Relaxed crystal structures

Cd16Ge15RuN32 (P1), relaxed in r2SCANh:
{"group": "P1", "cell": {"a": 11.233, "b": 10.401, "c": 10.834, "alpha": 58.59, "beta": 89.98, "gamma": 57.35}, "sites": [["Ru", "1a", 0.2163, 0.6344, 0.1818], ["Ge", "1a", 0.7206, 0.6252, 0.1892], ["Ge", "1a", 0.2197, 0.6262, 0.6886], ["Ge", "1a", 0.7202, 0.6254, 0.6891], ["Ge", "1a", 0.28, 0.3726, 0.0636], ["Ge", "1a", 0.7798, 0.3743, 0.0646], ["Ge", "1a", 0.2793, 0.3739, 0.5664], ["Ge", "1a", 0.7801, 0.3739, 0.5648], ["Ge", "1a", 0.3486, 0.8762, 0.0642], ["Ge", "1a", 0.8394, 0.8786, 0.0624], ["Ge", "1a", 0.3455, 0.8751, 0.5642], ["Ge", "1a", 0.845, 0.8748, 0.5643], ["Ge", "1a", 0.1542, 0.1255, 0.1892], ["Ge", "1a", 0.6537, 0.1257, 0.189], ["Ge", "1a", 0.1544, 0.1249, 0.6894], ["Ge", "1a", 0.6528, 0.1262, 0.6885], ["Cd", "1a", 0.4785, 0.1218, 0.44], ["Cd", "1a", 0.9782, 0.1241, 0.4378], ["Cd", "1a", 0.4756, 0.1261, 0.9372], ["Cd", "1a", 0.9777, 0.1259, 0.9378], ["Cd", "1a", 0.0211, 0.8773, 0.3118], ["Cd", "1a", 0.5231, 0.8757, 0.3127], ["Cd", "1a", 0.0209, 0.8772, 0.8083], ["Cd", "1a", 0.5226, 0.8757, 0.812], ["Cd", "1a", 0.1015, 0.3776, 0.3121], ["Cd", "1a", 0.6037, 0.3742, 0.3134], ["Cd", "1a", 0.0995, 0.3773, 0.8109], ["Cd", "1a", 0.6011, 0.3773, 0.8111], ["Cd", "1a", 0.3999, 0.6234, 0.4387], ["Cd", "1a", 0.8986, 0.6234, 0.4382], ["Cd", "1a", 0.3996, 0.6228, 0.9368], ["Cd", "1a", 0.8987, 0.6234, 0.9387], ["N", "1a", 0.2281, 0.5933, 0.3806], ["N", "1a", 0.7275, 0.5921, 0.3757], ["N", "1a", 0.2274, 0.5923, 0.8756], ["N", "1a", 0.7279, 0.5921, 0.8757], ["N", "1a", 0.2747, 0.4006, 0.2205], ["N", "1a", 0.773, 0.4074, 0.2179], ["N", "1a", 0.2708, 0.408, 0.7191], ["N", "1a", 0.7726, 0.4075, 0.7179], ["N", "1a", 0.3206, 0.9081, 0.218], ["N", "1a", 0.819, 0.9077, 0.218], ["N", "1a", 0.3201, 0.908, 0.7176], ["N", "1a", 0.8182, 0.9079, 0.7177], ["N", "1a", 0.1799, 0.0933, 0.3753], ["N", "1a", 0.6796, 0.0925, 0.3754], ["N", "1a", 0.1807, 0.0915, 0.8762], ["N", "1a", 0.6755, 0.0961, 0.8735], ["N", "1a", 0.479, 0.1569, 0.1286], ["N", "1a", 0.9786, 0.1577, 0.1296], ["N", "1a", 0.4776, 0.158, 0.6291], ["N", "1a", 0.9787, 0.1578, 0.6289], ["N", "1a", 0.0113, 0.8524, 0.0278], ["N", "1a", 0.5234, 0.8438, 0.0358], ["N", "1a", 0.0207, 0.8431, 0.5373], ["N", "1a", 0.5217, 0.8412, 0.5373], ["N", "1a", 0.1356, 0.342, 0.0357], ["N", "1a", 0.6372, 0.3411, 0.0367], ["N", "1a", 0.1358, 0.3421, 0.5375], ["N", "1a", 0.637, 0.3414, 0.5373], ["N", "1a", 0.3716, 0.6571, 0.1267], ["N", "1a", 0.8631, 0.6583, 0.1289], ["N", "1a", 0.3632, 0.6585, 0.6294], ["N", "1a", 0.8629, 0.6584, 0.6284]]}

PbCd15Ge16N32 (P1), relaxed in r2SCANh:
{"group": "P1", "cell": {"a": 11.211, "b": 10.41, "c": 10.844, "alpha": 58.71, "beta": 90.2, "gamma": 57.61}, "sites": [["Pb", "1a", 0.4073, 0.6217, 0.4397], ["Ge", "1a", 0.2188, 0.6276, 0.1871], ["Ge", "1a", 0.7207, 0.6247, 0.1894], ["Ge", "1a", 0.2179, 0.627, 0.6931], ["Ge", "1a", 0.7209, 0.6228, 0.6884], ["Ge", "1a", 0.2785, 0.3759, 0.0658], ["Ge", "1a", 0.7795, 0.3742, 0.064], ["Ge", "1a", 0.2797, 0.3751, 0.5652], ["Ge", "1a", 0.7868, 0.3665, 0.566], ["Ge", "1a", 0.3452, 0.88, 0.0592], ["Ge", "1a", 0.8458, 0.8745, 0.0646], ["Ge", "1a", 0.3459, 0.877, 0.567], ["Ge", "1a", 0.8459, 0.8709, 0.5661], ["Ge", "1a", 0.1516, 0.1316, 0.1859], ["Ge", "1a", 0.6533, 0.125, 0.1896], ["Ge", "1a", 0.1572, 0.1263, 0.6886], ["Ge", "1a", 0.6607, 0.1166, 0.6918], ["Cd", "1a", 0.4781, 0.1227, 0.4395], ["Cd", "1a", 0.9773, 0.1237, 0.4378], ["Cd", "1a", 0.4778, 0.1245, 0.9377], ["Cd", "1a", 0.9786, 0.1241, 0.9374], ["Cd", "1a", 0.0187, 0.8791, 0.3118], ["Cd", "1a", 0.5238, 0.8777, 0.3109], ["Cd", "1a", 0.0194, 0.8795, 0.8095], ["Cd", "1a", 0.5274, 0.8754, 0.8119], ["Cd", "1a", 0.1019, 0.3761, 0.3123], ["Cd", "1a", 0.6028, 0.3742, 0.3084], ["Cd", "1a", 0.1016, 0.3773, 0.8128], ["Cd", "1a", 0.6024, 0.3735, 0.8157], ["Cd", "1a", 0.8987, 0.6232, 0.4369], ["Cd", "1a", 0.3976, 0.6263, 0.9361], ["Cd", "1a", 0.898, 0.6207, 0.9419], ["N", "1a", 0.2214, 0.5959, 0.3734], ["N", "1a", 0.7269, 0.59, 0.3765], ["N", "1a", 0.2246, 0.5941, 0.8788], ["N", "1a", 0.7272, 0.5901, 0.8746], ["N", "1a", 0.2738, 0.4073, 0.2199], ["N", "1a", 0.7738, 0.4077, 0.2167], ["N", "1a", 0.2732, 0.4096, 0.718], ["N", "1a", 0.7715, 0.4054, 0.7169], ["N", "1a", 0.3159, 0.9275, 0.2027], ["N", "1a", 0.8181, 0.9086, 0.2173], ["N", "1a", 0.3239, 0.9102, 0.7196], ["N", "1a", 0.8219, 0.8959, 0.7236], ["N", "1a", 0.1811, 0.0913, 0.3761], ["N", "1a", 0.6807, 0.0886, 0.3771], ["N", "1a", 0.1794, 0.0961, 0.8729], ["N", "1a", 0.681, 0.0912, 0.8754], ["N", "1a", 0.4763, 0.1603, 0.1277], ["N", "1a", 0.9779, 0.158, 0.1288], ["N", "1a", 0.4787, 0.161, 0.6276], ["N", "1a", 0.9851, 0.1544, 0.6294], ["N", "1a", 0.021, 0.8435, 0.0358], ["N", "1a", 0.5235, 0.8421, 0.0357], ["N", "1a", 0.0209, 0.8415, 0.5383], ["N", "1a", 0.5222, 0.8406, 0.5368], ["N", "1a", 0.1326, 0.348, 0.0362], ["N", "1a", 0.6354, 0.3416, 0.0389], ["N", "1a", 0.1367, 0.3436, 0.536], ["N", "1a", 0.6634, 0.3094, 0.5411], ["N", "1a", 0.3634, 0.6607, 0.1298], ["N", "1a", 0.8645, 0.6573, 0.131], ["N", "1a", 0.3624, 0.6593, 0.644], ["N", "1a", 0.8644, 0.6548, 0.6281]]}

Cd15SnGe16N32 (P1), relaxed in r2SCANh:
{"group": "P1", "cell": {"a": 11.201, "b": 10.387, "c": 10.821, "alpha": 58.74, "beta": 90.3, "gamma": 57.77}, "sites": [["Sn", "1a", 0.4076, 0.6264, 0.4372], ["Ge", "1a", 0.2216, 0.6278, 0.1881], ["Ge", "1a", 0.7209, 0.6245, 0.1894], ["Ge", "1a", 0.2164, 0.628, 0.691], ["Ge", "1a", 0.7198, 0.6236, 0.6878], ["Ge", "1a", 0.2795, 0.3756, 0.0661], ["Ge", "1a", 0.7774, 0.3752, 0.0628], ["Ge", "1a", 0.2836, 0.3743, 0.5667], ["Ge", "1a", 0.7856, 0.3673, 0.5656], ["Ge", "1a", 0.345, 0.8792, 0.0599], ["Ge", "1a", 0.8465, 0.8741, 0.0652], ["Ge", "1a", 0.3443, 0.8792, 0.5635], ["Ge", "1a", 0.8453, 0.8713, 0.566], ["Ge", "1a", 0.149, 0.133, 0.1856], ["Ge", "1a", 0.6533, 0.1242, 0.1898], ["Ge", "1a", 0.158, 0.1273, 0.6872], ["Ge", "1a", 0.6626, 0.1143, 0.6932], ["Cd", "1a", 0.4784, 0.1226, 0.4394], ["Cd", "1a", 0.9755, 0.125, 0.4377], ["Cd", "1a", 0.4789, 0.1242, 0.9384], ["Cd", "1a", 0.9784, 0.1251, 0.9363], ["Cd", "1a", 0.0197, 0.8793, 0.3113], ["Cd", "1a", 0.5228, 0.8736, 0.3119], ["Cd", "1a", 0.0207, 0.8792, 0.8101], ["Cd", "1a", 0.5266, 0.8752, 0.8124], ["Cd", "1a", 0.1013, 0.3781, 0.3109], ["Cd", "1a", 0.6018, 0.3753, 0.3094], ["Cd", "1a", 0.1009, 0.3781, 0.8118], ["Cd", "1a", 0.5992, 0.3776, 0.8102], ["Cd", "1a", 0.8999, 0.6221, 0.4379], ["Cd", "1a", 0.3988, 0.6259, 0.9361], ["Cd", "1a", 0.8987, 0.6186, 0.9423], ["N", "1a", 0.2352, 0.5959, 0.3782], ["N", "1a", 0.7294, 0.589, 0.3768], ["N", "1a", 0.2264, 0.5938, 0.8778], ["N", "1a", 0.7256, 0.5915, 0.874], ["N", "1a", 0.2744, 0.4084, 0.2204], ["N", "1a", 0.7723, 0.4085, 0.2158], ["N", "1a", 0.2739, 0.4084, 0.7196], ["N", "1a", 0.7715, 0.4053, 0.7172], ["N", "1a", 0.3105, 0.9195, 0.2092], ["N", "1a", 0.8192, 0.9078, 0.2182], ["N", "1a", 0.3231, 0.9096, 0.718], ["N", "1a", 0.8237, 0.8933, 0.7254], ["N", "1a", 0.1787, 0.0949, 0.3746], ["N", "1a", 0.6806, 0.0893, 0.3769], ["N", "1a", 0.1807, 0.0957, 0.8728], ["N", "1a", 0.6822, 0.0905, 0.8762], ["N", "1a", 0.4763, 0.1577, 0.1301], ["N", "1a", 0.9754, 0.1603, 0.1274], ["N", "1a", 0.4803, 0.1588, 0.6293], ["N", "1a", 0.985, 0.1559, 0.6293], ["N", "1a", 0.023, 0.8418, 0.039], ["N", "1a", 0.5229, 0.8427, 0.0373], ["N", "1a", 0.0199, 0.8419, 0.5375], ["N", "1a", 0.5214, 0.8419, 0.536], ["N", "1a", 0.1342, 0.3462, 0.0363], ["N", "1a", 0.6338, 0.3418, 0.0363], ["N", "1a", 0.1393, 0.3451, 0.5348], ["N", "1a", 0.6654, 0.3058, 0.5422], ["N", "1a", 0.3644, 0.6606, 0.1276], ["N", "1a", 0.8643, 0.6576, 0.1303], ["N", "1a", 0.3567, 0.665, 0.6285], ["N", "1a", 0.8637, 0.6551, 0.6281]]}

Cd15SnGe16N32 (P1), no spin, relaxed in r2SCANh:
{"group": "P1", "cell": {"a": 11.201, "b": 10.387, "c": 10.821, "alpha": 58.74, "beta": 90.3, "gamma": 57.77}, "sites": [["Sn", "1a", 0.4076, 0.6259, 0.4372], ["Ge", "1a", 0.2216, 0.6273, 0.1881], ["Ge", "1a", 0.7209, 0.624, 0.1894], ["Ge", "1a", 0.2164, 0.6276, 0.691], ["Ge", "1a", 0.7198, 0.6231, 0.6878], ["Ge", "1a", 0.2795, 0.3751, 0.0661], ["Ge", "1a", 0.7774, 0.3747, 0.0628], ["Ge", "1a", 0.2836, 0.3738, 0.5667], ["Ge", "1a", 0.7856, 0.3668, 0.5656], ["Ge", "1a", 0.345, 0.8786, 0.06], ["Ge", "1a", 0.8465, 0.8736, 0.0652], ["Ge", "1a", 0.3443, 0.8787, 0.5635], ["Ge", "1a", 0.8453, 0.8708, 0.566], ["Ge", "1a", 0.1491, 0.1324, 0.1856], ["Ge", "1a", 0.6533, 0.1236, 0.1898], ["Ge", "1a", 0.158, 0.1268, 0.6873], ["Ge", "1a", 0.6626, 0.1138, 0.6932], ["Cd", "1a", 0.4784, 0.1221, 0.4394], ["Cd", "1a", 0.9755, 0.1245, 0.4378], ["Cd", "1a", 0.4789, 0.1237, 0.9384], ["Cd", "1a", 0.9784, 0.1246, 0.9363], ["Cd", "1a", 0.0197, 0.8788, 0.3113], ["Cd", "1a", 0.5229, 0.873, 0.3119], ["Cd", "1a", 0.0207, 0.8787, 0.81], ["Cd", "1a", 0.5266, 0.8747, 0.8124], ["Cd", "1a", 0.1013, 0.3776, 0.3109], ["Cd", "1a", 0.6018, 0.3748, 0.3095], ["Cd", "1a", 0.1009, 0.3776, 0.8117], ["Cd", "1a", 0.5992, 0.3771, 0.8102], ["Cd", "1a", 0.8999, 0.6215, 0.4379], ["Cd", "1a", 0.3988, 0.6253, 0.9361], ["Cd", "1a", 0.8987, 0.618, 0.9423], ["N", "1a", 0.2352, 0.5954, 0.3782], ["N", "1a", 0.7294, 0.5885, 0.3769], ["N", "1a", 0.2264, 0.5933, 0.8778], ["N", "1a", 0.7256, 0.591, 0.874], ["N", "1a", 0.2743, 0.4079, 0.2204], ["N", "1a", 0.7723, 0.408, 0.2158], ["N", "1a", 0.2739, 0.4079, 0.7196], ["N", "1a", 0.7715, 0.4048, 0.7172], ["N", "1a", 0.3105, 0.9189, 0.2093], ["N", "1a", 0.8192, 0.9073, 0.2182], ["N", "1a", 0.3231, 0.9091, 0.718], ["N", "1a", 0.8237, 0.8928, 0.7255], ["N", "1a", 0.1787, 0.0944, 0.3746], ["N", "1a", 0.6806, 0.0888, 0.3769], ["N", "1a", 0.1807, 0.0952, 0.8729], ["N", "1a", 0.6822, 0.09, 0.8762], ["N", "1a", 0.4763, 0.1572, 0.1301], ["N", "1a", 0.9754, 0.1597, 0.1274], ["N", "1a", 0.4804, 0.1583, 0.6293], ["N", "1a", 0.9851, 0.1554, 0.6293], ["N", "1a", 0.023, 0.8413, 0.039], ["N", "1a", 0.5229, 0.8422, 0.0373], ["N", "1a", 0.0199, 0.8414, 0.5375], ["N", "1a", 0.5214, 0.8414, 0.536], ["N", "1a", 0.1343, 0.3456, 0.0363], ["N", "1a", 0.6338, 0.3412, 0.0363], ["N", "1a", 0.1393, 0.3445, 0.5348], ["N", "1a", 0.6656, 0.3051, 0.5423], ["N", "1a", 0.3644, 0.6601, 0.1276], ["N", "1a", 0.8644, 0.6571, 0.1303], ["N", "1a", 0.3567, 0.6645, 0.6284], ["N", "1a", 0.8637, 0.6546, 0.6281]]}

Cd16Ge16N31H (P1), relaxed in r2SCANh:
{"group": "P1", "cell": {"a": 11.398, "b": 10.419, "c": 10.775, "alpha": 58.66, "beta": 89.69, "gamma": 56.5}, "sites": [["H", "1a", 0.7134, 0.3244, 0.5363], ["Ge", "1a", 0.2172, 0.626, 0.1877], ["Ge", "1a", 0.7242, 0.6261, 0.1899], ["Ge", "1a", 0.2194, 0.626, 0.6878], ["Ge", "1a", 0.723, 0.6262, 0.69], ["Ge", "1a", 0.2789, 0.374, 0.0638], ["Ge", "1a", 0.782, 0.3721, 0.0681], ["Ge", "1a", 0.2755, 0.3714, 0.5651], ["Ge", "1a", 0.8062, 0.3754, 0.5641], ["Ge", "1a", 0.3495, 0.8691, 0.0711], ["Ge", "1a", 0.8428, 0.88, 0.057], ["Ge", "1a", 0.35, 0.869, 0.5664], ["Ge", "1a", 0.8431, 0.8809, 0.5626], ["Ge", "1a", 0.1578, 0.1205, 0.1934], ["Ge", "1a", 0.6524, 0.1291, 0.185], ["Ge", "1a", 0.1667, 0.1164, 0.6948], ["Ge", "1a", 0.6245, 0.1538, 0.6681], ["Cd", "1a", 0.4773, 0.1207, 0.4396], ["Cd", "1a", 0.9834, 0.1209, 0.4405], ["Cd", "1a", 0.4786, 0.1237, 0.9359], ["Cd", "1a", 0.9845, 0.1194, 0.9415], ["Cd", "1a", 0.0208, 0.8779, 0.3106], ["Cd", "1a", 0.5215, 0.8766, 0.3109], ["Cd", "1a", 0.0124, 0.8862, 0.8048], ["Cd", "1a", 0.5259, 0.8626, 0.823], ["Cd", "1a", 0.101, 0.3783, 0.3109], ["Cd", "1a", 0.5967, 0.3781, 0.3103], ["Cd", "1a", 0.1027, 0.3764, 0.8124], ["Cd", "1a", 0.607, 0.3759, 0.8093], ["Cd", "1a", 0.4058, 0.5961, 0.4491], ["Cd", "1a", 0.9032, 0.6325, 0.4362], ["Cd", "1a", 0.3949, 0.6207, 0.9389], ["Cd", "1a", 0.8971, 0.6311, 0.9305], ["N", "1a", 0.2226, 0.5913, 0.375], ["N", "1a", 0.7382, 0.6014, 0.373], ["N", "1a", 0.2236, 0.5958, 0.8739], ["N", "1a", 0.7342, 0.5879, 0.8795], ["N", "1a", 0.2714, 0.4066, 0.218], ["N", "1a", 0.7709, 0.4059, 0.2241], ["N", "1a", 0.2697, 0.4086, 0.7168], ["N", "1a", 0.7798, 0.4058, 0.7189], ["N", "1a", 0.3258, 0.8938, 0.2299], ["N", "1a", 0.8202, 0.9136, 0.2117], ["N", "1a", 0.3293, 0.8965, 0.7235], ["N", "1a", 0.8078, 0.9287, 0.7075], ["N", "1a", 0.1823, 0.0913, 0.3783], ["N", "1a", 0.676, 0.0964, 0.3727], ["N", "1a", 0.1856, 0.0886, 0.8804], ["N", "1a", 0.6741, 0.1001, 0.8672], ["N", "1a", 0.4796, 0.1591, 0.1271], ["N", "1a", 0.9825, 0.1553, 0.1328], ["N", "1a", 0.4688, 0.1437, 0.6372], ["N", "1a", 0.9972, 0.1493, 0.6337], ["N", "1a", 0.019, 0.8452, 0.0331], ["N", "1a", 0.5227, 0.8386, 0.0438], ["N", "1a", 0.0189, 0.8454, 0.5358], ["N", "1a", 0.5234, 0.8377, 0.538], ["N", "1a", 0.1393, 0.3383, 0.0392], ["N", "1a", 0.638, 0.3448, 0.0356], ["N", "1a", 0.1344, 0.3424, 0.5377], ["N", "1a", 0.3617, 0.6565, 0.131], ["N", "1a", 0.8632, 0.6604, 0.1236], ["N", "1a", 0.3639, 0.6548, 0.6282], ["N", "1a", 0.8632, 0.6616, 0.6303]]}

Cd16Ge16AsN31 (P1), relaxed in r2SCANh:
{"group": "P1", "cell": {"a": 11.331, "b": 10.481, "c": 10.868, "alpha": 58.77, "beta": 89.93, "gamma": 56.99}, "sites": [["As", "1a", 0.6106, 0.3723, 0.5071], ["Ge", "1a", 0.2169, 0.6273, 0.1859], ["Ge", "1a", 0.7248, 0.6224, 0.1908], ["Ge", "1a", 0.2161, 0.6274, 0.6902], ["Ge", "1a", 0.7219, 0.6268, 0.6892], ["Ge", "1a", 0.2783, 0.3747, 0.0649], ["Ge", "1a", 0.7818, 0.3729, 0.0615], ["Ge", "1a", 0.2789, 0.3727, 0.5651], ["Ge", "1a", 0.7993, 0.3798, 0.566], ["Ge", "1a", 0.3456, 0.8727, 0.065], ["Ge", "1a", 0.8463, 0.8705, 0.0661], ["Ge", "1a", 0.3459, 0.876, 0.5647], ["Ge", "1a", 0.8432, 0.8753, 0.5636], ["Ge", "1a", 0.1527, 0.1297, 0.1868], ["Ge", "1a", 0.6524, 0.1232, 0.1857], ["Ge", "1a", 0.1611, 0.1227, 0.6914], ["Ge", "1a", 0.6502, 0.1001, 0.7057], ["Cd", "1a", 0.4779, 0.1218, 0.4391], ["Cd", "1a", 0.9764, 0.1263, 0.4377], ["Cd", "1a", 0.4724, 0.1227, 0.9397], ["Cd", "1a", 0.9847, 0.1167, 0.9409], ["Cd", "1a", 0.0141, 0.8831, 0.3094], ["Cd", "1a", 0.5234, 0.8719, 0.3127], ["Cd", "1a", 0.015, 0.8833, 0.8074], ["Cd", "1a", 0.5234, 0.8631, 0.8227], ["Cd", "1a", 0.1031, 0.3747, 0.3139], ["Cd", "1a", 0.5935, 0.3849, 0.2716], ["Cd", "1a", 0.1013, 0.3773, 0.8115], ["Cd", "1a", 0.6037, 0.3748, 0.8042], ["Cd", "1a", 0.3538, 0.6689, 0.4262], ["Cd", "1a", 0.9062, 0.6272, 0.4383], ["Cd", "1a", 0.3918, 0.6262, 0.9281], ["Cd", "1a", 0.9011, 0.6164, 0.9419], ["N", "1a", 0.2176, 0.594, 0.3723], ["N", "1a", 0.7402, 0.5974, 0.3741], ["N", "1a", 0.2215, 0.594, 0.8757], ["N", "1a", 0.7289, 0.5909, 0.8756], ["N", "1a", 0.2725, 0.4069, 0.2184], ["N", "1a", 0.7769, 0.4076, 0.2137], ["N", "1a", 0.271, 0.4105, 0.7159], ["N", "1a", 0.7823, 0.4049, 0.7233], ["N", "1a", 0.3172, 0.9151, 0.213], ["N", "1a", 0.8203, 0.9084, 0.2156], ["N", "1a", 0.3229, 0.906, 0.7187], ["N", "1a", 0.8207, 0.8966, 0.7239], ["N", "1a", 0.18, 0.0923, 0.3754], ["N", "1a", 0.6782, 0.0866, 0.3733], ["N", "1a", 0.1835, 0.0942, 0.8754], ["N", "1a", 0.6762, 0.0849, 0.8826], ["N", "1a", 0.4761, 0.1585, 0.1275], ["N", "1a", 0.9805, 0.1562, 0.1286], ["N", "1a", 0.4729, 0.1434, 0.6381], ["N", "1a", 0.9884, 0.1546, 0.6313], ["N", "1a", 0.018, 0.8438, 0.0342], ["N", "1a", 0.5235, 0.8357, 0.0437], ["N", "1a", 0.0177, 0.8458, 0.5366], ["N", "1a", 0.5223, 0.8391, 0.5369], ["N", "1a", 0.1366, 0.3422, 0.0368], ["N", "1a", 0.6366, 0.341, 0.0362], ["N", "1a", 0.1374, 0.3409, 0.5378], ["N", "1a", 0.3509, 0.67, 0.1144], ["N", "1a", 0.8664, 0.6546, 0.1289], ["N", "1a", 0.3587, 0.6618, 0.6352], ["N", "1a", 0.8642, 0.6584, 0.6287]]}

PbCd16Ge15N32 (P1), relaxed in r2SCANh:
{"group": "P1", "cell": {"a": 11.28, "b": 10.434, "c": 10.874, "alpha": 58.56, "beta": 89.98, "gamma": 57.35}, "sites": [["Pb", "1a", 0.2202, 0.6286, 0.1879], ["Ge", "1a", 0.7216, 0.6267, 0.1878], ["Ge", "1a", 0.2194, 0.624, 0.6929], ["Ge", "1a", 0.719, 0.6259, 0.6885], ["Ge", "1a", 0.2801, 0.3667, 0.065], ["Ge", "1a", 0.7805, 0.3744, 0.0642], ["Ge", "1a", 0.278, 0.3739, 0.5726], ["Ge", "1a", 0.7805, 0.3744, 0.5642], ["Ge", "1a", 0.3526, 0.8759, 0.0625], ["Ge", "1a", 0.836, 0.884, 0.059], ["Ge", "1a", 0.3452, 0.874, 0.5649], ["Ge", "1a", 0.8437, 0.8742, 0.5659], ["Ge", "1a", 0.1548, 0.1225, 0.189], ["Ge", "1a", 0.6532, 0.1259, 0.189], ["Ge", "1a", 0.1546, 0.1251, 0.6896], ["Ge", "1a", 0.6505, 0.1279, 0.6883], ["Cd", "1a", 0.4818, 0.1159, 0.4438], ["Cd", "1a", 0.9791, 0.1229, 0.4388], ["Cd", "1a", 0.4753, 0.1264, 0.9388], ["Cd", "1a", 0.9758, 0.1316, 0.935], ["Cd", "1a", 0.0141, 0.8842, 0.3148], ["Cd", "1a", 0.5231, 0.8749, 0.3128], ["Cd", "1a", 0.0167, 0.8806, 0.8032], ["Cd", "1a", 0.5226, 0.8768, 0.8111], ["Cd", "1a", 0.0979, 0.3718, 0.3156], ["Cd", "1a", 0.6133, 0.3681, 0.317], ["Cd", "1a", 0.0962, 0.3773, 0.8107], ["Cd", "1a", 0.6029, 0.3756, 0.8126], ["Cd", "1a", 0.4035, 0.623, 0.4438], ["Cd", "1a", 0.8974, 0.6248, 0.4368], ["Cd", "1a", 0.4014, 0.6222, 0.9333], ["Cd", "1a", 0.8991, 0.622, 0.94], ["N", "1a", 0.2256, 0.5991, 0.3969], ["N", "1a", 0.7275, 0.5922, 0.3746], ["N", "1a", 0.2274, 0.5903, 0.8802], ["N", "1a", 0.7275, 0.5924, 0.8749], ["N", "1a", 0.2753, 0.3786, 0.2276], ["N", "1a", 0.7776, 0.4074, 0.2168], ["N", "1a", 0.2689, 0.4056, 0.7259], ["N", "1a", 0.771, 0.4096, 0.7158], ["N", "1a", 0.3215, 0.9055, 0.2175], ["N", "1a", 0.8179, 0.9088, 0.2172], ["N", "1a", 0.32, 0.91, 0.716], ["N", "1a", 0.8143, 0.9087, 0.7177], ["N", "1a", 0.1801, 0.0879, 0.3759], ["N", "1a", 0.6801, 0.0919, 0.3758], ["N", "1a", 0.182, 0.0894, 0.8767], ["N", "1a", 0.6702, 0.0996, 0.8719], ["N", "1a", 0.4801, 0.155, 0.1292], ["N", "1a", 0.9785, 0.1569, 0.1292], ["N", "1a", 0.4746, 0.1623, 0.6272], ["N", "1a", 0.9789, 0.1594, 0.6276], ["N", "1a", -0.004, 0.8741, 0.0117], ["N", "1a", 0.5257, 0.8461, 0.0342], ["N", "1a", 0.0199, 0.8421, 0.5429], ["N", "1a", 0.5209, 0.8395, 0.5375], ["N", "1a", 0.1346, 0.3394, 0.0346], ["N", "1a", 0.6389, 0.3397, 0.0379], ["N", "1a", 0.1354, 0.3433, 0.5383], ["N", "1a", 0.638, 0.3408, 0.538], ["N", "1a", 0.39, 0.6517, 0.1246], ["N", "1a", 0.8639, 0.6601, 0.1283], ["N", "1a", 0.3633, 0.656, 0.6346], ["N", "1a", 0.8609, 0.6594, 0.6272]]}

HgCd15Ge16N32 (P1), relaxed in r2SCANh:
{"group": "P1", "cell": {"a": 11.201, "b": 10.389, "c": 10.826, "alpha": 58.6, "beta": 90.01, "gamma": 57.38}, "sites": [["Hg", "1a", 0.4024, 0.6236, 0.4407], ["Ge", "1a", 0.2201, 0.6259, 0.1881], ["Ge", "1a", 0.7206, 0.6253, 0.1891], ["Ge", "1a", 0.2196, 0.6254, 0.6898], ["Ge", "1a", 0.7204, 0.6255, 0.6889], ["Ge", "1a", 0.2795, 0.3742, 0.0648], ["Ge", "1a", 0.7795, 0.3746, 0.0645], ["Ge", "1a", 0.2798, 0.3749, 0.5644], ["Ge", "1a", 0.7806, 0.3744, 0.5644], ["Ge", "1a", 0.346, 0.8742, 0.0636], ["Ge", "1a", 0.8459, 0.8746, 0.0645], ["Ge", "1a", 0.346, 0.8756, 0.5647], ["Ge", "1a", 0.8458, 0.8745, 0.5644], ["Ge", "1a", 0.1533, 0.1263, 0.1888], ["Ge", "1a", 0.6541, 0.1254, 0.1891], ["Ge", "1a", 0.1543, 0.1259, 0.689], ["Ge", "1a", 0.6544, 0.1243, 0.6897], ["Cd", "1a", 0.4776, 0.1241, 0.438], ["Cd", "1a", 0.9775, 0.1237, 0.4382], ["Cd", "1a", 0.4773, 0.1238, 0.9383], ["Cd", "1a", 0.9779, 0.1237, 0.9383], ["Cd", "1a", 0.0229, 0.8763, 0.3121], ["Cd", "1a", 0.5231, 0.8754, 0.3125], ["Cd", "1a", 0.0219, 0.8769, 0.8115], ["Cd", "1a", 0.5229, 0.8762, 0.8119], ["Cd", "1a", 0.1015, 0.3763, 0.3122], ["Cd", "1a", 0.6001, 0.3777, 0.3102], ["Cd", "1a", 0.1012, 0.3764, 0.8119], ["Cd", "1a", 0.6027, 0.3747, 0.8129], ["Cd", "1a", 0.8992, 0.6239, 0.438], ["Cd", "1a", 0.3982, 0.6239, 0.9367], ["Cd", "1a", 0.8986, 0.6235, 0.9384], ["N", "1a", 0.2247, 0.5932, 0.374], ["N", "1a", 0.7282, 0.5924, 0.3755], ["N", "1a", 0.2264, 0.5926, 0.876], ["N", "1a", 0.7275, 0.5923, 0.8755], ["N", "1a", 0.2724, 0.4074, 0.2181], ["N", "1a", 0.7727, 0.4074, 0.2181], ["N", "1a", 0.2723, 0.4077, 0.718], ["N", "1a", 0.7726, 0.4074, 0.7179], ["N", "1a", 0.3194, 0.911, 0.215], ["N", "1a", 0.8199, 0.9078, 0.2178], ["N", "1a", 0.3204, 0.9083, 0.7182], ["N", "1a", 0.8201, 0.9067, 0.7184], ["N", "1a", 0.1801, 0.0922, 0.3757], ["N", "1a", 0.68, 0.0925, 0.3755], ["N", "1a", 0.1799, 0.093, 0.8752], ["N", "1a", 0.6797, 0.0923, 0.8756], ["N", "1a", 0.4782, 0.1578, 0.1289], ["N", "1a", 0.978, 0.1579, 0.1289], ["N", "1a", 0.4782, 0.1581, 0.6286], ["N", "1a", 0.9789, 0.1575, 0.6289], ["N", "1a", 0.0213, 0.8429, 0.036], ["N", "1a", 0.522, 0.842, 0.0366], ["N", "1a", 0.0216, 0.8424, 0.5367], ["N", "1a", 0.5218, 0.8426, 0.5367], ["N", "1a", 0.1357, 0.3425, 0.0367], ["N", "1a", 0.636, 0.3421, 0.037], ["N", "1a", 0.1362, 0.3423, 0.5368], ["N", "1a", 0.64, 0.3377, 0.5371], ["N", "1a", 0.3632, 0.6585, 0.127], ["N", "1a", 0.8641, 0.6577, 0.1289], ["N", "1a", 0.3646, 0.6571, 0.6346], ["N", "1a", 0.8639, 0.6577, 0.6288]]}
